Relaxed surfaces of Ca2VO3 (P-3m1)

Miller indices refer to the conventional cell with roughly a = 3.3 Å, c = 7.9 Å. A slab's termination, or an adsorbate's site, needn't be the most stable one. Unless it was free, the lattice is the bulk crystal's, which may come from another functional.

A (10-12) slab with H added as an adsorbate (16 Ca, 1 H, 24 O and 8 V atoms, net moment 1 μB), relaxed in r2SCAN+U with the first 12 atoms held:
49
Lattice="6.5592 0 0 0 9.7376 0 0 0 22.1481" pbc="T T F"
O 0.015 3.101 6.347
O 3.294 3.101 6.347
Ca 1.639 4.843 6.273
Ca 4.918 4.843 6.274
O 3.278 6.553 6.321
O 6.557 6.553 6.321
Ca 1.638 8.275 6.38
Ca 4.917 8.275 6.379
O 0.018 0.185 6.56
O 3.298 0.185 6.56
V 1.682 1.646 6.572
V 4.963 1.647 6.571
O 1.598 1.465 8.649
O 4.88 1.466 8.65
O 1.633 4.869 8.638
O 4.91 4.865 8.611
Ca 3.271 3.173 8.657
Ca 6.551 3.174 8.656
Ca 3.272 6.583 8.663
Ca 6.55 6.582 8.66
O 1.605 8.266 8.719
O 4.886 8.269 8.718
V 3.216 9.727 8.709
V 6.501 9.726 8.711
V 1.684 8.085 10.938
V 4.974 8.095 10.916
O 0.022 9.547 10.924
O 3.302 9.547 10.92
Ca 1.636 1.493 10.992
Ca 4.919 1.483 10.982
Ca 1.635 4.909 10.991
Ca 4.924 4.895 10.993
O 0.021 6.598 11.002
O 3.302 6.605 11.001
O 0.009 3.213 11.059
O 3.266 3.209 11.055
V 3.357 6.495 13.084
V 6.445 6.508 13.141
O 1.628 7.887 13.055
O 4.895 7.929 13.059
O 1.63 1.53 13.317
O 4.913 1.51 13.321
O 4.875 4.97 13.257
Ca 0.009 9.531 13.314
Ca 3.259 9.542 13.298
Ca 3.318 3.164 13.418
Ca 6.502 3.167 13.433
O 1.661 4.977 13.352
H 1.511 5.187 14.312

A (10-12) slab with H added as an adsorbate (16 Ca, 1 H, 24 O and 8 V atoms, net moment 1 μB), relaxed in r2SCAN+U with the first 12 atoms held:
49
Lattice="6.5592 0 0 0 9.7376 0 0 0 22.1481" pbc="T T F"
O 0.015 3.101 6.347
O 3.294 3.101 6.347
Ca 1.639 4.843 6.273
Ca 4.918 4.843 6.274
O 3.278 6.553 6.321
O 6.557 6.553 6.321
Ca 1.638 8.275 6.38
Ca 4.917 8.275 6.379
O 0.018 0.185 6.56
O 3.298 0.185 6.56
V 1.682 1.646 6.572
V 4.963 1.647 6.571
O 1.599 1.46 8.648
O 4.879 1.462 8.648
O 1.633 4.873 8.612
O 4.911 4.871 8.614
Ca 3.269 3.173 8.652
Ca 6.554 3.174 8.652
Ca 3.275 6.579 8.665
Ca 6.549 6.579 8.663
O 1.606 8.267 8.736
O 4.885 8.267 8.724
V 3.222 9.727 8.714
V 6.496 9.727 8.714
V 1.678 8.096 10.899
V 4.969 8.096 10.944
O 0.027 9.544 10.943
O 3.294 9.545 10.94
Ca 1.637 1.495 10.994
Ca 4.918 1.496 10.987
O 3.283 3.206 11.024
O 6.553 3.21 11.028
Ca 1.64 4.899 11
Ca 4.921 4.888 10.975
O 0.038 6.614 11.011
O 3.293 6.62 11.02
V 3.342 6.378 13.107
V 6.443 6.413 13.107
O 4.901 7.911 13.064
O 1.614 7.87 13.153
O 1.633 1.531 13.303
O 4.914 1.543 13.322
O 1.64 4.969 13.269
O 4.894 4.964 13.282
Ca 3.262 3.242 13.394
Ca 0.007 3.258 13.397
Ca 3.317 9.611 13.364
Ca 6.511 9.622 13.38
H 1.621 7.835 14.162

A (10-12) slab with H added as an adsorbate (16 Ca, 1 H, 24 O and 8 V atoms, net moment 1 μB), relaxed in r2SCAN+U with the first 12 atoms held:
49
Lattice="6.5592 0 0 0 9.7376 0 0 0 22.1481" pbc="T T F"
O 0.015 3.101 6.347
O 3.294 3.101 6.347
Ca 1.639 4.843 6.273
Ca 4.918 4.843 6.274
O 3.278 6.553 6.321
O 6.557 6.553 6.321
Ca 1.638 8.275 6.38
Ca 4.917 8.275 6.379
O 0.018 0.185 6.56
O 3.298 0.185 6.56
V 1.682 1.646 6.572
V 4.963 1.647 6.571
O 1.633 4.869 8.611
O 4.912 4.869 8.612
O 1.598 1.464 8.653
O 4.878 1.462 8.653
Ca 3.273 3.172 8.656
Ca 6.553 3.173 8.654
Ca 3.269 6.583 8.66
Ca 6.551 6.579 8.659
O 1.601 8.266 8.739
O 4.885 8.269 8.706
V 3.214 9.73 8.708
V 6.498 9.726 8.715
V 4.96 8.101 10.904
O 0.024 9.544 10.94
O 3.275 9.54 10.916
Ca 1.629 1.493 11.003
Ca 4.929 1.489 11.005
O 0.001 3.21 11.035
O 3.292 3.21 11.045
Ca 1.643 4.901 10.991
Ca 4.926 4.906 10.975
O 0.022 6.588 11.008
O 3.298 6.616 10.987
V 1.649 8.075 10.955
O 1.632 7.908 13.028
O 4.888 7.935 12.988
V 3.268 6.461 13.064
V 6.537 6.556 13.18
O 1.651 1.547 13.341
O 4.926 1.55 13.343
O 1.666 4.998 13.261
O 5.024 5.11 13.259
Ca 3.278 9.563 13.278
Ca 0.033 3.273 13.393
Ca 3.292 3.257 13.38
Ca 6.549 9.529 13.4
H 0.015 7.107 14.85

A (10-12) slab with H added as an adsorbate (16 Ca, 1 H, 24 O and 8 V atoms, net moment 1 μB), relaxed in r2SCAN+U with the first 12 atoms held:
49
Lattice="6.5592 0 0 0 9.7376 0 0 0 22.1481" pbc="T T F"
O 0.015 3.101 6.347
O 3.294 3.101 6.347
Ca 1.639 4.843 6.273
Ca 4.918 4.843 6.274
O 3.278 6.553 6.321
O 6.557 6.553 6.321
Ca 1.638 8.275 6.38
Ca 4.917 8.275 6.379
O 0.018 0.185 6.56
O 3.298 0.185 6.56
V 1.682 1.646 6.572
V 4.963 1.647 6.571
O 4.879 1.464 8.648
O 1.632 4.867 8.611
O 4.912 4.868 8.614
O 1.6 1.465 8.655
Ca 3.274 3.175 8.652
Ca 6.55 3.175 8.653
Ca 3.27 6.582 8.662
Ca 6.554 6.582 8.66
O 1.607 8.27 8.72
O 4.886 8.269 8.725
V 3.222 9.727 8.714
V 6.497 9.726 8.714
V 1.689 8.092 10.931
V 4.969 8.09 10.93
O 0.027 9.551 10.937
O 3.295 9.551 10.938
Ca 1.637 1.488 10.965
Ca 4.916 1.499 11.005
O 0.007 3.201 11.046
O 3.265 3.202 11.046
Ca 1.637 4.892 10.99
Ca 4.918 4.901 10.982
O 0.025 6.609 10.988
O 3.312 6.609 10.992
V 3.219 6.441 13.071
V 6.531 6.439 13.065
O 1.613 7.899 13.06
O 4.896 7.873 13.074
O 1.632 1.537 13.347
O 4.91 1.531 13.29
O 1.615 4.986 13.274
O 4.898 4.992 13.275
Ca 3.324 9.478 13.333
Ca 6.498 9.477 13.331
Ca 3.322 3.321 13.434
Ca 6.497 3.319 13.434
H 1.633 1.475 14.347

A (10-12) slab with H added as an adsorbate (16 Ca, 1 H, 24 O and 8 V atoms, net moment 1 μB), relaxed in r2SCAN+U with the first 12 atoms held:
49
Lattice="6.5592 0 0 0 9.7376 0 0 0 22.1481" pbc="T T F"
O 0.015 3.101 6.347
O 3.294 3.101 6.347
Ca 1.639 4.843 6.273
Ca 4.918 4.843 6.274
O 3.278 6.553 6.321
O 6.557 6.553 6.321
Ca 1.638 8.275 6.38
Ca 4.917 8.275 6.379
O 0.018 0.185 6.56
O 3.298 0.185 6.56
V 1.682 1.646 6.572
V 4.963 1.647 6.571
O 1.6 1.464 8.649
O 4.879 1.465 8.649
O 1.633 4.868 8.638
O 4.912 4.864 8.612
Ca 3.271 3.171 8.653
Ca 6.552 3.173 8.655
Ca 3.273 6.584 8.665
Ca 6.551 6.581 8.662
O 1.607 8.267 8.717
O 4.887 8.267 8.721
V 3.217 9.726 8.71
V 6.5 9.725 8.711
V 1.692 8.085 10.933
V 4.966 8.093 10.922
O 0.017 9.547 10.922
O 3.303 9.546 10.924
Ca 1.636 1.492 10.99
Ca 4.913 1.482 10.98
Ca 1.645 4.909 10.992
Ca 4.91 4.891 10.989
O 0.035 6.601 10.996
O 3.305 6.6 11.003
O 0.006 3.211 11.053
O 3.266 3.212 11.058
V 6.391 6.499 13.068
O 1.595 7.893 13.051
O 4.886 7.933 13.058
V 3.32 6.513 13.151
O 1.628 1.533 13.314
O 4.902 1.517 13.317
O 1.561 4.977 13.349
O 4.916 4.976 13.26
Ca 0 9.541 13.302
Ca 3.249 9.535 13.318
Ca 3.314 3.176 13.433
Ca 6.501 3.16 13.414
H 1.715 5.199 14.303

A (10-12) slab (16 Ca, 24 O and 8 V atoms), relaxed in r2SCAN+U with the first 12 atoms held:
48
Lattice="6.5592 0 0 0 9.7376 0 0 0 22.1481" pbc="T T F"
O 0.015 3.101 6.347
O 3.294 3.101 6.347
Ca 1.639 4.843 6.273
Ca 4.918 4.843 6.274
O 3.278 6.553 6.321
O 6.557 6.553 6.321
Ca 1.638 8.275 6.38
Ca 4.917 8.275 6.379
O 0.018 0.185 6.56
O 3.298 0.185 6.56
V 1.682 1.646 6.572
V 4.963 1.647 6.571
O 1.599 1.462 8.648
O 4.878 1.463 8.647
O 1.632 4.87 8.618
O 4.911 4.869 8.618
Ca 3.271 3.175 8.652
Ca 6.551 3.175 8.652
Ca 3.271 6.581 8.664
Ca 6.551 6.581 8.664
O 1.606 8.266 8.727
O 4.886 8.266 8.727
V 3.22 9.725 8.711
V 6.499 9.725 8.711
V 1.687 8.086 10.938
V 4.967 8.086 10.938
O 0.021 9.545 10.922
O 3.3 9.545 10.923
Ca 1.636 1.493 10.985
Ca 4.915 1.492 10.986
O 3.275 3.204 11.032
O 6.555 3.204 11.032
Ca 1.636 4.898 10.996
Ca 4.916 4.899 10.997
O 0.028 6.611 11.001
O 3.309 6.612 11.003
V 3.224 6.426 13.078
V 6.506 6.427 13.077
O 1.609 7.888 13.09
O 4.889 7.889 13.089
O 1.629 1.52 13.328
O 4.909 1.52 13.328
O 1.612 4.972 13.302
O 4.891 4.973 13.301
Ca 3.269 9.536 13.27
Ca 6.549 9.537 13.27
Ca 3.268 3.231 13.374
Ca 6.548 3.231 13.374
